Relaxed surfaces of YCu9Sn2 (P4/mbm)

Miller indices refer to the conventional cell with roughly a = 8.5 Å, c = 5.0 Å. A slab's termination, or an adsorbate's site, needn't be the most stable one. Unless it was free, the lattice is the bulk crystal's, which may come from another functional.

A (001) slab with CO added as an adsorbate (CCu36OSn8Y4), relaxed in RPBE with the first 30 atoms held:
50
Lattice="8.5534 0 0 0 8.5534 0 0 0 24.2333" pbc="T T F"
Sn 5.366 1.089 6.462
Sn 1.089 3.188 6.462
Sn 7.464 5.366 6.462
Sn 3.188 7.464 6.462
Y 0 0 6.695
Y 4.277 4.277 6.695
Cu 2.808 1.469 7.577
Cu 7.084 2.808 7.577
Cu 1.469 5.746 7.577
Cu 5.746 7.084 7.577
Cu 4.277 0 8.946
Cu 6.825 0.56 8.946
Cu 0.56 1.728 8.946
Cu 4.837 2.549 8.946
Cu 2.549 3.717 8.946
Cu 0 4.277 8.946
Cu 6.005 4.837 8.946
Cu 3.717 6.005 8.946
Cu 7.993 6.825 8.946
Cu 1.728 7.993 8.946
Cu 2.804 1.473 10.241
Cu 7.08 2.804 10.241
Cu 1.473 5.75 10.241
Cu 5.75 7.08 10.241
Y 0 0 11.493
Sn 5.388 1.111 11.493
Sn 1.111 3.166 11.493
Y 4.277 4.277 11.493
Sn 7.443 5.388 11.493
Sn 3.166 7.443 11.493
Cu 2.826 1.442 12.737
Cu 1.441 5.718 12.742
Cu 5.718 7.102 12.737
Cu 7.105 2.828 12.808
Cu 6.814 0.519 13.989
Cu 0.522 1.753 14.005
Cu 4.796 2.537 13.989
Cu 2.522 3.751 14.007
Cu 6.03 4.799 14.005
Cu 3.754 6.014 14.009
Cu 8.028 6.799 14.007
Cu 1.738 8.031 14.009
Cu 8.549 4.273 14.24
Cu 4.269 8.545 14.204
Cu 2.703 1.569 15.196
Cu 1.574 5.85 15.202
Cu 5.845 6.979 15.196
Cu 6.976 2.7 15.32
C 6.724 2.447 17.13
O 6.564 2.287 18.26

A (001) slab with CO added as an adsorbate (CCu36OSn8Y4), relaxed in RPBE with the first 28 atoms held:
50
Lattice="8.5534 0 0 0 8.5534 0 0 0 24.2333" pbc="T T F"
Cu 2.704 1.573 6.536
Cu 6.981 2.704 6.536
Cu 1.573 5.849 6.536
Cu 5.849 6.981 6.536
Cu 4.277 0 7.553
Cu 0 4.277 7.553
Cu 6.813 0.511 7.726
Cu 0.511 1.741 7.726
Cu 4.787 2.536 7.726
Cu 2.536 3.766 7.726
Cu 6.018 4.787 7.726
Cu 3.766 6.018 7.726
Cu 8.043 6.813 7.726
Cu 1.741 8.043 7.726
Cu 2.804 1.473 8.989
Cu 7.08 2.804 8.989
Cu 1.473 5.75 8.989
Cu 5.75 7.08 8.989
Y 0 0 10.241
Sn 5.388 1.111 10.241
Sn 1.111 3.166 10.241
Y 4.277 4.277 10.241
Sn 7.443 5.388 10.241
Sn 3.166 7.443 10.241
Cu 2.804 1.473 11.493
Cu 7.08 2.804 11.493
Cu 1.473 5.75 11.493
Cu 5.75 7.08 11.493
Cu 4.278 0 12.803
Cu 6.812 0.574 12.772
Cu 0.573 1.74 12.769
Cu 4.85 2.536 12.764
Cu 2.536 3.705 12.764
Cu 0.001 4.276 12.803
Cu 6.02 4.851 12.766
Cu 3.705 6.019 12.763
Cu 7.981 6.81 12.772
Cu 1.74 7.982 12.769
Cu 2.812 1.482 14.143
Cu 7.079 2.807 14.144
Cu 1.475 5.748 14.148
Cu 5.752 7.084 14.151
Y 4.277 4.278 15.012
Y 0.017 0.011 15.09
Sn 5.365 1.093 15.271
Sn 1.088 3.186 15.268
Sn 7.467 5.363 15.271
Sn 3.182 7.474 15.267
C 0.812 0.392 17.47
O 1.172 0.568 18.549
